Relaxed point defects in CuMg2AlSe4 (I-42m)

Each is one defect in a periodic cell, named by the atoms that it adds and removes. Nearby atoms may have rearranged, and its site needn't be the most stable one. Unless it was free, the lattice is the bulk crystal's, which may come from another functional.

One Se vacancy (Al6Cu6Mg12Se23, charge +2), relaxed in r2SCAN:
47
Lattice="2.8832 -8.6497 -5.7485 2.8832 8.6497 -5.7485 8.6497 -2.8832 5.7485" pbc="T T T"
Mg 5.806 -2.937 -8.681
Se 7.215 -4.37 -7.156
Se 4.297 -1.463 -7.206
Se 10.053 -1.419 -7.096
Se 4.356 4.273 -7.099
Al 5.804 -5.728 -5.798
Cu 8.641 -2.969 -5.796
Cu 2.906 -2.845 -5.675
Al 5.292 -0.473 -5.37
Se 7.203 -1.438 -4.459
Se 12.917 -1.447 -4.489
Se 4.323 7.143 -4.512
Se 7.25 -7.054 -4.423
Se 10.125 -4.331 -4.432
Se 4.497 -4.246 -4.427
Se 4.291 1.408 -4.445
Se 10.116 1.374 -4.405
Se 7.148 4.331 -4.423
Mg 2.578 -5.353 -3.359
Mg 6.161 -8.965 -3.339
Mg 11.471 -2.819 -2.899
Mg 5.798 2.81 -2.88
Mg 8.742 -5.73 -2.83
Mg 5.851 -2.854 -2.763
Mg 2.839 0.032 -2.791
Mg 8.611 0.022 -2.848
Mg 11.502 2.883 -2.843
Mg 8.647 5.716 -2.843
Se 10.096 -7.219 -1.279
Se 7.323 -4.275 -1.304
Se 10.033 -1.456 -1.334
Se 4.314 -1.445 -1.31
Se 7.215 1.441 -1.299
Se 1.454 1.513 -1.289
Se 10.054 4.278 -1.314
Al 8.621 -8.653 -0.063
Al 2.889 -2.921 -0.075
Cu 11.449 0.005 -0.04
Al 8.64 2.87 0.011
Al 8.677 -2.849 0.062
Cu 5.758 -0.002 0.075
Cu 6.151 -5.397 0.41
Se 10.054 1.452 1.327
Se 10.081 -4.292 1.392
Se 7.218 -1.477 1.388
Mg 8.642 0.015 2.888
Cu 8.642 -2.882 5.678

One Se vacancy (Al6Cu6Mg12Se23, charge -2), loosely relaxed in r2SCAN:
47
Lattice="2.8832 -8.6497 -5.7485 2.8832 8.6497 -5.7485 8.6497 -2.8832 5.7485" pbc="T T T"
Cu 5.78 -0.019 -11.345
Mg 5.752 -2.826 -8.625
Mg 6.261 2.509 -7.924
Se 7.147 -4.37 -7.095
Se 4.149 -1.621 -7.067
Se 10.107 -1.421 -7.086
Se 4.472 4.354 -7.061
Al 5.628 0.186 -6.203
Cu 2.932 2.939 -5.767
Al 5.746 -5.777 -5.707
Cu 8.578 -2.84 -5.739
Al 11.563 -0.091 -5.684
Al 5.778 5.831 -5.668
Se 7.055 -1.287 -4.596
Se 10.09 1.422 -4.505
Se 7.239 4.271 -4.528
Se 7.19 -7.214 -4.435
Se 10.092 -4.342 -4.448
Se 4.29 1.407 -4.422
Se 4.294 -4.506 -4.283
Se 13.037 -1.365 -4.277
Se 4.468 7.291 -4.234
Mg 5.753 -2.831 -3.007
Mg 8.604 -0.03 -3
Mg 8.604 -5.763 -2.883
Mg 11.578 -2.913 -2.883
Mg 2.865 0.01 -2.872
Mg 11.552 2.79 -2.885
Mg 5.731 2.887 -2.946
Mg 5.751 -8.109 -2.355
Se 7.288 -4.16 -1.409
Se 10.099 -1.404 -1.391
Se 7.248 1.486 -1.394
Se 10 -7.287 -1.343
Se 4.304 -1.454 -1.349
Se 1.44 1.456 -1.312
Se 10.102 4.301 -1.334
Cu 5.69 -6.062 -0.697
Al 8.703 -2.826 -0.041
Cu 5.782 0.022 -0.046
Al 8.638 2.903 -0.029
Cu 11.477 -5.969 0.098
Se 10.04 -4.307 1.333
Se 7.26 -1.447 1.324
Se 10.062 1.497 1.305
Mg 5.747 -2.905 2.827
Mg 8.667 0.025 2.885

One Se vacancy (Al6Cu6Mg12Se23, charge +1, atomic moments summing to 0.4 μB), loosely relaxed in r2SCAN:
47
Lattice="2.8832 -8.6497 -5.7485 2.8832 8.6497 -5.7485 8.6497 -2.8832 5.7485" pbc="T T T"
Mg 5.786 -2.948 -8.662
Se 4.353 -1.404 -7.278
Se 7.223 -4.384 -7.163
Se 10.065 -1.411 -7.12
Se 4.356 4.279 -7.124
Al 5.822 -5.748 -5.803
Cu 8.637 -2.958 -5.795
Cu 3.047 -2.696 -5.626
Al 4.961 -0.807 -5.06
Se 7.236 -1.43 -4.512
Se 12.894 -1.442 -4.512
Se 4.297 1.444 -4.486
Se 4.305 7.122 -4.509
Se 7.265 -7.025 -4.38
Se 4.519 -4.291 -4.423
Se 10.121 -4.333 -4.447
Se 10.115 1.382 -4.42
Se 7.15 4.325 -4.409
Mg 6.238 -9.039 -3.443
Mg 2.58 -5.37 -3.375
Mg 11.472 -2.829 -2.899
Mg 2.921 0.023 -2.853
Mg 8.583 -0.009 -2.901
Mg 5.766 2.772 -2.908
Mg 11.495 2.887 -2.856
Mg 8.759 -5.69 -2.788
Mg 5.833 -2.753 -2.825
Mg 8.655 5.706 -2.837
Se 10.026 -1.441 -1.353
Se 7.284 -4.216 -1.323
Se 7.215 1.427 -1.314
Se 1.492 1.475 -1.303
Se 10.053 4.264 -1.305
Se 10.137 -7.171 -1.237
Se 4.306 -1.436 -1.237
Al 8.626 -8.629 -0.093
Al 2.878 -2.936 -0.061
Al 8.661 -2.817 0.048
Cu 11.464 -0.001 -0.036
Al 8.627 2.852 0.016
Cu 5.757 0.022 0.127
Cu 6.159 -5.378 0.396
Se 10.049 1.439 1.319
Se 10.033 -4.261 1.386
Se 7.223 -1.458 1.417
Mg 8.661 0.027 2.925
Cu 8.646 -2.875 5.678

One Se vacancy (Al6Cu6Mg12Se23, charge -1, atomic moments summing to 0.4 μB), loosely relaxed in r2SCAN:
47
Lattice="2.8832 -8.6497 -5.7485 2.8832 8.6497 -5.7485 8.6497 -2.8832 5.7485" pbc="T T T"
Cu 5.791 -0.001 -11.367
Mg 5.761 -2.841 -8.623
Mg 8.569 0.415 -8.185
Mg 6.171 2.634 -8.1
Se 7.16 -4.365 -7.084
Se 4.265 -1.502 -7.057
Se 10.135 -1.396 -7.082
Se 4.424 4.36 -7.076
Al 5.777 0.158 -6.032
Cu 8.626 -2.85 -5.773
Cu 2.899 2.921 -5.775
Al 5.758 -5.781 -5.714
Cu 2.873 -3 -5.687
Al 11.586 -0.051 -5.687
Al 5.764 5.825 -5.69
Se 7.124 -1.325 -4.542
Se 4.34 1.421 -4.459
Se 10.052 1.431 -4.536
Se 7.216 4.262 -4.539
Se 7.163 -7.211 -4.388
Se 10.114 -4.337 -4.44
Se 4.311 -4.463 -4.32
Se 13.049 -1.351 -4.261
Se 4.458 7.283 -4.246
Mg 5.756 -2.841 -2.97
Mg 8.62 -0.003 -2.95
Mg 8.647 -5.769 -2.893
Mg 11.564 -2.897 -2.877
Mg 2.88 0.009 -2.91
Mg 11.525 2.825 -2.91
Mg 5.742 2.895 -2.924
Mg 8.62 5.733 -2.925
Se 7.213 -4.275 -1.395
Se 4.293 -1.452 -1.353
Se 10.054 -1.446 -1.372
Se 7.232 1.485 -1.364
Se 10.054 -7.271 -1.339
Se 1.466 1.452 -1.328
Se 10.1 4.314 -1.329
Cu 5.555 -6.117 -0.572
Al 8.639 -2.881 -0.046
Cu 5.752 0.019 -0.018
Al 8.65 2.901 -0.022
Se 10.039 -4.305 1.311
Se 7.234 -1.47 1.314
Se 10.064 1.489 1.317
Mg 8.666 -0.008 2.868

One Mg vacancy (Al6Cu6Mg11Se24, charge -2), loosely relaxed in r2SCAN:
47
Lattice="2.8832 -8.6497 -5.7485 2.8832 8.6497 -5.7485 8.6497 -2.8832 5.7485" pbc="T T T"
Mg 5.773 -2.849 -8.624
Mg 8.578 0.083 -8.574
Se 7.183 -4.35 -7.095
Se 4.355 -1.409 -7.075
Se 10.109 -1.389 -7.104
Se 7.078 1.471 -7.133
Se 4.451 4.291 -7.128
Cu 8.653 -2.866 -5.766
Al 5.828 0.033 -5.785
Cu 8.595 2.797 -5.797
Cu 2.947 2.949 -5.797
Al 5.704 5.729 -5.774
Al 5.718 -5.712 -5.716
Cu 2.966 -2.948 -5.72
Cu 14.348 -2.817 -5.712
Al 11.57 -0.048 -5.706
Se 7.175 -7.167 -4.421
Se 4.283 -4.465 -4.365
Se 10.138 -4.331 -4.405
Se 7.164 -1.438 -4.393
Se 13.01 -1.309 -4.369
Se 4.353 1.395 -4.408
Se 10.117 1.408 -4.413
Se 7.181 4.355 -4.41
Se 4.352 7.205 -4.419
Mg 8.642 -5.761 -2.876
Mg 5.679 -2.962 -2.931
Mg 11.631 -2.806 -2.92
Mg 2.89 -0.023 -2.879
Mg 8.662 -0.021 -2.883
Mg 5.763 2.881 -2.891
Mg 8.635 5.766 -2.869
Mg 11.598 2.793 -2.82
Se 1.482 1.463 -1.352
Se 10.051 -7.233 -1.346
Se 7.218 -4.3 -1.332
Se 4.296 -1.486 -1.33
Se 10.079 -1.477 -1.324
Se 7.244 1.468 -1.332
Se 10.075 4.288 -1.348
Al 8.657 -2.902 -0.005
Cu 5.744 0.003 -0.005
Al 8.657 2.899 0.002
Se 10.062 -4.326 1.327
Se 7.241 -1.472 1.332
Se 10.064 1.478 1.336
Mg 8.652 0.005 2.891

One Mg vacancy (Al6Cu6Mg11Se24, charge -1, atomic moments summing to 0.8 μB), relaxed in r2SCAN:
47
Lattice="2.8832 -8.6497 -5.7485 2.8832 8.6497 -5.7485 8.6497 -2.8832 5.7485" pbc="T T T"
Mg 5.782 -2.861 -8.621
Mg 8.584 0.081 -8.584
Se 7.183 -4.348 -7.085
Se 4.36 -1.414 -7.07
Se 10.103 -1.397 -7.108
Se 7.109 1.484 -7.094
Se 4.427 4.285 -7.115
Cu 8.658 -2.868 -5.76
Al 5.813 0.032 -5.769
Cu 8.619 2.807 -5.769
Cu 2.938 2.951 -5.782
Al 5.712 5.733 -5.775
Al 5.727 -5.718 -5.719
Cu 2.961 -2.943 -5.727
Cu 14.346 -2.818 -5.712
Al 11.567 -0.056 -5.731
Se 7.173 -7.17 -4.421
Se 4.279 -4.453 -4.378
Se 10.142 -4.331 -4.41
Se 7.161 -1.442 -4.402
Se 13.014 -1.306 -4.373
Se 4.343 1.398 -4.401
Se 10.12 1.392 -4.42
Se 7.173 4.356 -4.405
Se 4.347 7.204 -4.42
Mg 8.649 -5.76 -2.884
Mg 5.682 -2.954 -2.926
Mg 11.624 -2.818 -2.926
Mg 2.882 -0.025 -2.868
Mg 8.649 -0.03 -2.881
Mg 5.758 2.879 -2.877
Mg 8.637 5.773 -2.877
Mg 11.591 2.804 -2.836
Se 10.059 -7.238 -1.349
Se 7.225 -4.301 -1.333
Se 4.294 -1.487 -1.327
Se 10.084 -1.477 -1.332
Se 1.474 1.469 -1.346
Se 7.244 1.466 -1.334
Se 10.074 4.296 -1.346
Al 8.658 -2.893 -0.009
Cu 5.744 0.004 -0.007
Al 8.652 2.898 -0.005
Se 10.061 -4.323 1.324
Se 7.241 -1.47 1.324
Se 10.071 1.482 1.326
Mg 8.655 0.001 2.874

One Al vacancy (Al5Cu6Mg12Se24, charge -3), relaxed in r2SCAN:
47
Lattice="2.8832 -8.6497 -5.7485 2.8832 8.6497 -5.7485 8.6497 -2.8832 5.7485" pbc="T T T"
Cu 5.752 -0.007 -11.445
Mg 8.604 0.092 -8.561
Mg 5.871 2.835 -8.559
Mg 5.676 -2.823 -8.549
Se 7.175 -4.348 -7.084
Se 4.345 -1.408 -7.071
Se 10.106 -1.436 -7.083
Se 7.188 1.41 -7.074
Se 4.363 4.357 -7.078
Al 5.758 -5.734 -5.749
Al 11.498 -0.034 -5.724
Cu 8.584 -2.867 -5.63
Cu 2.943 2.859 -5.616
Se 7.193 -7.185 -4.445
Se 10.12 -4.368 -4.434
Se 4.328 -4.342 -4.432
Se 7.171 -1.415 -4.424
Se 12.927 -1.411 -4.379
Se 4.361 1.405 -4.419
Se 10.115 1.407 -4.4
Se 7.19 4.355 -4.413
Se 4.368 7.168 -4.388
Mg 8.638 -5.755 -2.884
Mg 5.852 -2.845 -2.947
Mg 8.606 -0.123 -2.932
Mg 2.944 0.093 -2.925
Mg 5.662 2.843 -2.939
Mg 11.57 -2.976 -2.802
Se 4.293 -1.484 -1.354
Se 7.254 1.479 -1.381
Se 10.01 -7.279 -1.347
Se 7.266 -4.279 -1.317
Se 10.097 -1.444 -1.314
Se 1.448 1.459 -1.307
Se 10.065 4.294 -1.339
Cu 11.536 -5.745 -0.17
Cu 5.75 -5.8 -0.137
Cu 5.779 0.006 -0.064
Al 2.891 -2.88 0.006
Al 8.703 -2.872 -0.007
Al 8.633 2.867 -0.008
Se 10.07 -4.3 1.348
Se 7.25 -1.461 1.332
Se 10.058 1.483 1.321
Mg 8.668 -5.785 2.87
Mg 5.755 -2.875 2.868
Mg 8.672 0.016 2.881

One Al vacancy (Al5Cu6Mg12Se24, charge -2, atomic moments summing to 0.8 μB), relaxed in r2SCAN:
47
Lattice="2.8832 -8.6497 -5.7485 2.8832 8.6497 -5.7485 8.6497 -2.8832 5.7485" pbc="T T T"
Cu 5.759 -0.005 -11.445
Mg 8.601 0.077 -8.561
Mg 5.842 2.82 -8.553
Mg 5.688 -2.823 -8.544
Se 7.177 -4.354 -7.073
Se 10.11 -1.437 -7.079
Se 7.198 1.418 -7.056
Se 4.358 4.365 -7.085
Se 4.369 -1.406 -7.041
Al 5.756 -5.759 -5.748
Al 11.512 -0.034 -5.724
Cu 2.92 2.87 -5.651
Cu 8.592 -2.865 -5.635
Se 7.187 -7.198 -4.441
Se 4.311 -4.372 -4.433
Se 10.12 -4.362 -4.427
Se 7.187 -1.451 -4.392
Se 12.925 -1.422 -4.377
Se 4.337 1.448 -4.409
Se 10.125 1.416 -4.407
Se 7.201 4.359 -4.424
Se 4.363 7.167 -4.384
Mg 8.63 -5.771 -2.885
Mg 5.781 -2.868 -2.937
Mg 8.615 -0.071 -2.927
Mg 2.932 0.071 -2.928
Mg 5.695 2.867 -2.928
Mg 11.587 -2.978 -2.791
Se 4.284 -1.478 -1.354
Se 7.247 1.481 -1.376
Se 10.02 -7.274 -1.343
Se 7.254 -4.271 -1.339
Se 10.092 -1.443 -1.33
Se 1.45 1.448 -1.315
Se 10.07 4.302 -1.339
Cu 11.566 -5.759 -0.166
Cu 5.776 -5.805 -0.145
Cu 5.772 0.005 -0.064
Al 2.886 -2.876 0.011
Al 8.689 -2.865 -0.011
Al 8.64 2.874 -0.023
Se 10.072 -4.296 1.322
Se 7.247 -1.455 1.322
Se 10.059 1.485 1.327
Mg 8.672 -5.763 2.862
Mg 5.763 -2.872 2.862
Mg 8.667 0.004 2.883

One interstitial Se atom (Al6Cu6Mg12Se25, charge -2), loosely relaxed in r2SCAN:
49
Lattice="2.8832 -8.6497 -5.7485 2.8832 8.6497 -5.7485 8.6497 -2.8832 5.7485" pbc="T T T"
Mg 5.447 -2.973 -8.849
Mg 5.785 2.764 -8.689
Se 6.961 -4.293 -7.248
Se 4.52 4.359 -7.2
Se 10.025 -1.345 -7.143
Se 7.249 1.479 -7.037
Se 4.512 -1.287 -6.912
Cu 3.217 2.588 -6.096
Cu 8.275 -2.625 -6.038
Al 5.76 -5.749 -5.789
Al 11.393 -0.12 -5.578
Al 5.864 0.087 -5.627
Se 9.679 -4.06 -4.846
Se 7.18 -7.122 -4.407
Se 4.355 -4.38 -4.414
Se 7.221 4.402 -4.369
Se 4.304 7.152 -4.428
Se 12.844 -1.577 -4.312
Se 7.185 -1.353 -4.284
Se 4.432 1.463 -4.329
Se 10.043 1.373 -4.249
Se 11.489 -5.853 -3.118
Mg 11.383 -3.263 -2.99
Mg 5.712 -8.599 -2.925
Mg 8.861 -5.707 -2.937
Mg 2.892 0.033 -2.865
Mg 5.783 -2.935 -2.849
Mg 11.502 2.88 -2.779
Mg 5.783 2.98 -2.783
Mg 8.648 -0.032 -2.655
Se 10.12 -1.696 -1.417
Se 1.422 1.5 -1.358
Se 7.287 -4.346 -1.314
Se 4.319 -1.459 -1.316
Se 7.181 1.496 -1.252
Se 9.999 4.279 -1.264
Se 9.89 -7.426 -1.103
Cu 11.498 -11.515 -0.017
Cu 11.52 -5.771 -0.021
Al 2.904 -2.874 0.015
Al 8.666 -2.908 0.036
Cu 5.832 -5.746 0.072
Cu 5.758 -0.002 0.061
Al 8.584 2.864 0.216
Se 10.387 1.104 0.796
Se 10.054 -4.317 1.398
Se 7.289 -1.442 1.374
Mg 8.791 0.216 2.75
Mg 5.797 -2.814 2.953

One interstitial Se atom (Al6Cu6Mg12Se25, charge -1, atomic moments summing to 0.7 μB), loosely relaxed in r2SCAN:
49
Lattice="2.8832 -8.6497 -5.7485 2.8832 8.6497 -5.7485 8.6497 -2.8832 5.7485" pbc="T T T"
Mg 5.517 -2.949 -8.799
Mg 5.784 2.787 -8.669
Se 7.005 -4.311 -7.202
Se 4.463 4.344 -7.16
Se 10.054 -1.361 -7.129
Se 7.227 1.453 -7.037
Se 4.473 -1.328 -6.935
Cu 8.277 -2.607 -6.022
Cu 3.21 2.555 -6.044
Al 5.753 -5.76 -5.76
Al 5.772 5.769 -5.723
Al 11.43 -0.09 -5.603
Al 5.842 0.057 -5.647
Se 9.672 -4.014 -4.773
Se 7.182 -7.137 -4.401
Se 4.35 -4.373 -4.403
Se 7.207 4.386 -4.378
Se 4.307 7.159 -4.416
Se 12.868 -1.541 -4.33
Se 7.165 -1.358 -4.283
Se 4.435 1.419 -4.311
Se 10.054 1.387 -4.295
Se 11.494 -5.83 -3.323
Mg 11.425 -3.186 -2.97
Mg 5.721 -8.609 -2.912
Mg 8.804 -5.717 -2.926
Mg 5.766 -2.934 -2.83
Mg 2.873 0.016 -2.842
Mg 11.512 2.876 -2.818
Mg 5.788 2.963 -2.798
Mg 8.66 -0.017 -2.708
Se 10.109 -1.646 -1.394
Se 7.28 -4.336 -1.309
Se 4.301 -1.47 -1.307
Se 1.425 1.497 -1.338
Se 7.191 1.478 -1.265
Se 10.028 4.286 -1.287
Se 9.931 -7.377 -1.146
Cu 11.509 -11.514 -0.004
Cu 11.523 -5.771 -0.016
Cu 5.805 -5.746 0.047
Al 8.657 -2.902 0.043
Cu 5.743 -0.011 0.056
Al 8.597 2.886 0.089
Se 10.427 1.068 0.915
Se 10.06 -4.312 1.386
Se 7.276 -1.439 1.369
Mg 8.741 0.173 2.798
Mg 5.791 -2.833 2.922

One interstitial Mg atom (Al6Cu6Mg13Se24, charge +2), loosely relaxed in r2SCAN:
49
Lattice="2.8832 -8.6497 -5.7485 2.8832 8.6497 -5.7485 8.6497 -2.8832 5.7485" pbc="T T T"
Mg 5.858 -2.827 -8.517
Se 7.217 -4.387 -7.075
Se 4.305 -1.426 -7.094
Se 10.098 -1.367 -7.072
Se 7.16 1.418 -7.087
Se 4.345 4.356 -7.056
Cu 8.625 -2.838 -5.803
Al 5.725 0.012 -5.796
Cu 8.622 2.861 -5.774
Cu 2.9 -8.619 -5.707
Al 5.811 -5.787 -5.717
Cu 2.923 -2.924 -5.739
Al 5.767 5.776 -5.729
Se 7.099 -1.446 -4.479
Se 7.234 -7.212 -4.415
Se 4.378 -4.379 -4.421
Se 10.064 -4.276 -4.419
Se 12.965 -1.367 -4.43
Se 4.296 1.399 -4.447
Se 10.14 1.47 -4.44
Se 7.202 4.351 -4.428
Se 4.343 7.178 -4.406
Mg 8.631 -0.015 -3.139
Mg 11.625 -2.9 -2.965
Mg 5.685 2.922 -2.993
Mg 5.752 -8.624 -2.884
Mg 8.654 -5.773 -2.888
Mg 2.889 -5.74 -2.864
Mg 5.747 -2.898 -2.878
Mg 2.913 -0.028 -2.855
Mg 11.54 2.874 -2.843
Mg 8.546 5.75 -2.802
Se 7.204 -4.347 -1.353
Se 10.007 -1.527 -1.39
Se 7.283 1.526 -1.395
Se 10.047 -7.187 -1.304
Se 4.325 -1.484 -1.314
Se 1.537 1.417 -1.28
Se 10.103 4.373 -1.337
Al 8.648 -8.624 0.001
Al 8.663 -3.098 0.009
Cu 5.782 -0.017 -0.008
Mg 8.652 0.005 -0.002
Cu 11.52 0.008 -0.023
Al 8.641 3.09 -0.003
Se 10.118 -4.362 1.361
Se 7.307 -1.535 1.392
Se 10.01 1.543 1.386
Mg 8.677 -0.008 3.135

One interstitial Mg atom (Al6Cu6Mg13Se24, charge +1, atomic moments summing to 0.4 μB), loosely relaxed in r2SCAN:
49
Lattice="2.8832 -8.6497 -5.7485 2.8832 8.6497 -5.7485 8.6497 -2.8832 5.7485" pbc="T T T"
Mg 5.861 -2.844 -8.526
Se 7.223 -4.397 -7.076
Se 4.311 -1.42 -7.113
Se 10.097 -1.357 -7.076
Se 7.154 1.419 -7.09
Se 4.335 4.36 -7.061
Cu 2.941 -2.931 -5.751
Cu 8.614 -2.82 -5.815
Al 5.722 0.008 -5.781
Cu 8.623 2.866 -5.776
Cu 2.897 -8.625 -5.71
Al 5.82 -5.785 -5.694
Al 5.762 5.777 -5.726
Se 7.095 -1.459 -4.482
Se 4.278 1.391 -4.458
Se 7.25 -7.215 -4.413
Se 4.376 -4.369 -4.415
Se 10.021 -4.228 -4.416
Se 12.972 -1.37 -4.431
Se 10.137 1.476 -4.443
Se 7.189 4.341 -4.432
Se 4.342 7.183 -4.404
Mg 8.625 -0.021 -3.153
Mg 11.605 -2.888 -2.971
Mg 5.677 2.899 -3.005
Mg 5.752 -8.613 -2.893
Mg 8.671 -5.77 -2.894
Mg 2.885 -5.732 -2.868
Mg 5.756 -2.902 -2.869
Mg 2.907 -0.031 -2.858
Mg 11.527 2.892 -2.846
Mg 8.537 5.746 -2.811
Se 9.986 -1.526 -1.404
Se 7.302 1.536 -1.432
Se 10.058 -7.2 -1.31
Se 7.221 -4.347 -1.346
Se 4.328 -1.481 -1.311
Se 1.546 1.417 -1.263
Se 10.083 4.375 -1.337
Al 8.651 -8.622 0.01
Cu 5.806 0.007 -0.02
Mg 8.644 0.017 0.011
Cu 11.51 -0.006 -0.019
Al 8.665 -3.094 0.054
Al 8.638 3.091 0.06
Se 10.149 -4.393 1.359
Se 7.273 -1.521 1.398
Se 10.066 1.496 1.401
Mg 8.691 -0.026 3.118

One interstitial Al atom (Al7Cu6Mg12Se24, charge +3), relaxed in r2SCAN:
49
Lattice="2.8832 -8.6497 -5.7485 2.8832 8.6497 -5.7485 8.6497 -2.8832 5.7485" pbc="T T T"
Mg 6.062 -2.874 -8.57
Mg 8.631 -0.021 -8.631
Se 4.395 -1.384 -7.163
Se 10.147 -1.433 -7.11
Se 7.146 1.41 -7.125
Se 4.31 4.365 -7.08
Se 7.253 -4.411 -6.997
Cu 8.385 -2.573 -6.013
Cu 3.182 2.589 -6.013
Al 5.714 -5.797 -5.756
Cu 8.589 2.881 -5.809
Al 11.431 -0.055 -5.657
Al 5.772 5.744 -5.744
Al 5.862 0.116 -5.627
Se 7.118 -7.255 -4.486
Se 4.311 -4.319 -4.501
Se 13.015 -1.357 -4.481
Se 10.073 1.446 -4.456
Se 4.362 7.201 -4.464
Se 7.169 -1.387 -4.365
Se 7.142 4.291 -4.429
Se 4.341 1.373 -4.345
Se 10.249 -4.419 -4.191
Mg 8.374 -5.793 -2.931
Mg 2.882 -5.687 -2.88
Mg 5.701 -2.89 -2.894
Mg 2.847 -0.101 -2.876
Mg 8.648 0.061 -2.853
Mg 8.616 5.679 -2.913
Mg 11.602 -2.58 -2.821
Mg 5.798 2.855 -2.842
Al 11.542 -5.756 -2.66
Se 10.007 -7.27 -1.482
Se 7.162 -4.302 -1.356
Se 1.473 1.413 -1.352
Se 4.276 -1.505 -1.341
Se 10.007 -1.417 -1.281
Se 7.227 1.45 -1.257
Se 10.077 4.295 -1.332
Cu 11.509 -5.777 -0.155
Al 8.672 2.888 -0.077
Al 8.612 -2.941 -0.024
Cu 5.726 -0.056 -0.034
Se 10.064 -4.357 1.251
Se 7.154 -1.56 1.269
Se 9.974 1.565 1.574
Mg 8.64 -5.776 2.84
Mg 8.584 -0.288 2.843
Cu 8.652 -2.9 5.707

Se in place of one Cu atom (Al6Cu5Mg12Se25, charge +1), relaxed in r2SCAN:
48
Lattice="2.8832 -8.6497 -5.7485 2.8832 8.6497 -5.7485 8.6497 -2.8832 5.7485" pbc="T T T"
Mg 5.675 -2.95 -8.628
Se 7.247 -4.288 -7.126
Se 4.339 -1.402 -7.128
Se 10.119 -1.396 -7.131
Se 7.152 1.406 -7.092
Se 4.325 4.298 -7.099
Cu 8.691 -2.831 -5.764
Al 5.747 -0.008 -5.761
Al 5.823 5.622 -5.827
Al 5.922 -5.612 -5.671
Se 3.399 -8.143 -5.281
Se 10.101 -4.367 -4.468
Se 7.175 -1.419 -4.454
Se 7.221 -7.167 -4.421
Se 4.372 -4.287 -4.438
Se 4.307 1.378 -4.424
Se 10.045 1.419 -4.434
Se 7.174 4.259 -4.424
Se 12.763 -1.2 -4.312
Se 4.541 6.992 -4.309
Mg 5.781 -8.579 -2.876
Mg 2.952 -5.723 -2.884
Mg 8.672 -5.737 -2.883
Mg 5.799 -2.856 -2.873
Mg 11.452 -2.93 -2.88
Mg 2.908 -0.126 -2.936
Mg 8.617 -0.027 -2.88
Mg 5.748 2.811 -2.876
Mg 11.47 2.841 -2.863
Mg 8.613 5.665 -2.848
Se 1.656 1.648 -1.387
Se 9.969 4.17 -1.355
Se 10.073 -7.209 -1.337
Se 7.22 -4.318 -1.349
Se 4.288 -1.503 -1.32
Se 10.027 -1.498 -1.333
Se 7.16 1.369 -1.326
Al 8.546 -8.555 -0.093
Al 8.588 2.804 -0.051
Cu 5.75 -5.782 -0.042
Cu 11.533 -5.712 -0.027
Al 8.623 -2.913 0.002
Cu 5.752 -0.073 0.035
Cu 11.507 -0.045 -0.024
Se 10.018 -4.347 1.333
Se 10.024 1.403 1.311
Se 7.184 -1.553 1.357
Mg 8.527 0.009 2.807

Se in place of one Mg atom (Al6Cu6Mg11Se25, charge +2), relaxed in r2SCAN:
48
Lattice="2.8832 -8.6497 -5.7485 2.8832 8.6497 -5.7485 8.6497 -2.8832 5.7485" pbc="T T T"
Mg 5.777 -2.908 -8.618
Se 4.374 -1.406 -7.091
Se 10.115 -1.425 -7.078
Se 7.177 -4.339 -7.049
Se 7.246 1.419 -6.955
Se 4.294 4.319 -6.984
Al 5.791 -5.828 -5.799
Cu 8.665 -2.888 -5.753
Al 5.708 -0.02 -5.671
Se 4.332 -4.278 -4.528
Se 12.965 -1.469 -4.523
Se 7.17 -7.178 -4.407
Se 10.146 -4.327 -4.43
Se 7.178 -1.431 -4.431
Se 4.326 1.428 -4.388
Se 10.127 1.374 -4.405
Se 7.201 4.32 -4.396
Se 4.339 7.157 -4.43
Mg 5.775 -8.672 -2.902
Se 2.885 -5.747 -2.868
Mg 8.666 -5.742 -2.905
Mg 2.866 -0.012 -2.866
Mg 8.613 -0.012 -2.856
Mg 5.783 -2.872 -2.835
Mg 11.514 -2.892 -2.842
Mg 5.76 2.883 -2.839
Se 10.085 -7.216 -1.367
Se 7.244 -4.312 -1.336
Se 4.295 -1.47 -1.332
Se 10.054 -1.469 -1.336
Se 1.447 1.46 -1.347
Se 7.226 1.468 -1.319
Se 10.08 4.289 -1.335
Al 8.632 -8.595 -0.082
Cu 5.839 -5.776 0.036
Cu 11.52 -5.709 -0.048
Al 8.635 -2.877 0.001
Cu 5.755 0.007 0.002
Cu 11.482 -0.013 0.024
Al 8.646 2.882 -0.007
Al 2.963 -2.866 0.056
Se 10.064 -4.295 1.32
Se 7.221 -1.465 1.316
Se 10.076 1.477 1.319
Mg 8.641 -5.752 2.83
Mg 8.648 -0.009 2.836
Mg 5.785 -2.877 2.868
Cu 8.652 -2.915 5.711

Se in place of one Mg atom (Al6Cu6Mg11Se25, charge -2), loosely relaxed in r2SCAN:
48
Lattice="2.8832 -8.6497 -5.7485 2.8832 8.6497 -5.7485 8.6497 -2.8832 5.7485" pbc="T T T"
Mg 8.175 0.288 -8.744
Se 5.632 1.461 -8.696
Mg 5.781 -2.84 -8.595
Se 9.886 -1.232 -7.277
Se 7.223 -4.316 -7.078
Se 4.477 4.291 -7.089
Se 4.363 -1.514 -6.942
Se 7.284 1.43 -6.652
Cu 8.718 -2.812 -5.772
Cu 2.933 2.992 -5.761
Al 5.715 5.739 -5.758
Al 5.738 -5.644 -5.71
Cu 2.915 -2.966 -5.647
Al 5.783 -0.065 -5.62
Se 12.688 -1.64 -5.017
Se 4.272 7.164 -4.51
Se 7.116 -7.127 -4.391
Se 10.198 -4.249 -4.364
Se 4.333 1.403 -4.363
Se 10.147 1.408 -4.357
Se 4.314 -4.412 -4.337
Se 7.203 -1.488 -4.285
Se 7.162 4.436 -4.32
Mg 8.634 -5.669 -2.931
Mg 5.772 2.876 -2.859
Mg 5.682 -2.95 -2.85
Mg 11.92 -2.718 -2.81
Mg 2.889 -0.008 -2.828
Mg 8.68 -0.02 -2.816
Mg 11.665 2.777 -2.815
Mg 8.592 5.885 -2.801
Se 9.999 4.185 -1.491
Se 10.014 -7.136 -1.372
Se 1.505 1.539 -1.37
Se 7.254 -4.261 -1.279
Se 4.301 -1.459 -1.284
Se 10.15 -1.469 -1.306
Se 7.227 1.465 -1.285
Al 8.498 -8.575 -0.175
Al 8.696 -2.853 0.031
Cu 5.72 0.042 0.05
Al 8.635 2.928 0.029
Cu 5.862 -5.615 0.222
Se 10.068 -4.293 1.37
Se 7.248 -1.437 1.359
Se 10.058 1.513 1.355
Mg 8.63 0.062 2.905
Cu 8.694 -3.005 5.425
